Relaxed point defects in IrGa (C2/m)

Each is one defect in a periodic cell, named by the atoms that it adds and removes. Nearby atoms may have rearranged, and its site needn't be the most stable one. Unless it was free, the lattice is the bulk crystal's, which may come from another functional.

One Ir vacancy (Ga32Ir31), relaxed in r2SCAN:
63
Lattice="8.1577 -4.4363 4.281 -1.3745 -5.9151 8.5563 1.3745 -5.9151 -8.5563" pbc="T T T"
Ga 2.063 -7.344 -5.178
Ir 4.046 -8.911 -5.001
Ir 6.21 -7.427 -3.59
Ga 8.304 -8.888 -3.346
Ir 1.552 -8.866 -3.064
Ir 1.595 -5.914 -3.104
Ga 3.771 -7.397 -2.884
Ga 3.762 -10.358 -2.802
Ga 5.805 -5.928 -1.5
Ga 5.793 -8.884 -1.425
Ir 8.006 -10.357 -1.186
Ir 7.999 -7.407 -1.201
Ga 1.268 -10.354 -0.91
Ga 1.272 -7.39 -0.91
Ga 1.266 -4.438 -0.911
Ir 3.362 -5.912 -0.782
Ir 3.356 -11.831 -0.707
Ir 3.346 -8.872 -0.727
Ir 5.513 -7.391 0.727
Ir 5.506 -4.457 0.71
Ir 5.452 -13.27 0.808
Ir 5.459 -10.393 0.813
Ga 7.599 -11.825 0.933
Ga 7.583 -8.891 0.92
Ga 7.599 -5.922 0.917
Ir 0.906 -11.835 1.239
Ir 0.865 -8.875 1.229
Ir 0.866 -5.913 1.222
Ir 0.854 -2.95 1.228
Ga 3.07 -7.378 1.436
Ga 3.068 -4.454 1.435
Ga 3.01 -13.321 1.502
Ga 3.011 -10.343 1.501
Ga 5.095 -8.854 2.826
Ga 5.09 -5.918 2.847
Ga 5.093 -2.983 2.819
Ga 5.136 -11.832 2.931
Ir 7.328 -13.32 3.087
Ir 7.326 -10.345 3.09
Ir 7.303 -7.396 3.076
Ir 7.297 -4.44 3.067
Ga 0.695 -10.41 3.375
Ga 0.559 -7.404 3.379
Ga 0.556 -4.427 3.38
Ir 2.624 -5.918 3.543
Ir 2.675 -8.84 3.561
Ir 4.83 -10.322 4.975
Ir 4.818 -7.412 5.03
Ir 4.832 -4.421 5.027
Ga 6.904 -11.835 5.213
Ga 6.916 -8.86 5.212
Ga 6.904 -5.914 5.206
Ir 0.175 -8.885 5.49
Ir 0.174 -5.911 5.5
Ga 2.394 -10.352 5.675
Ga 2.377 -7.388 5.754
Ga 4.406 -8.863 7.132
Ga 4.424 -5.91 7.119
Ir 6.61 -10.354 7.354
Ir 6.605 -7.387 7.376
Ga -0.116 -7.398 7.642
Ir 1.958 -8.873 7.827
Ga 6.193 -8.86 9.48
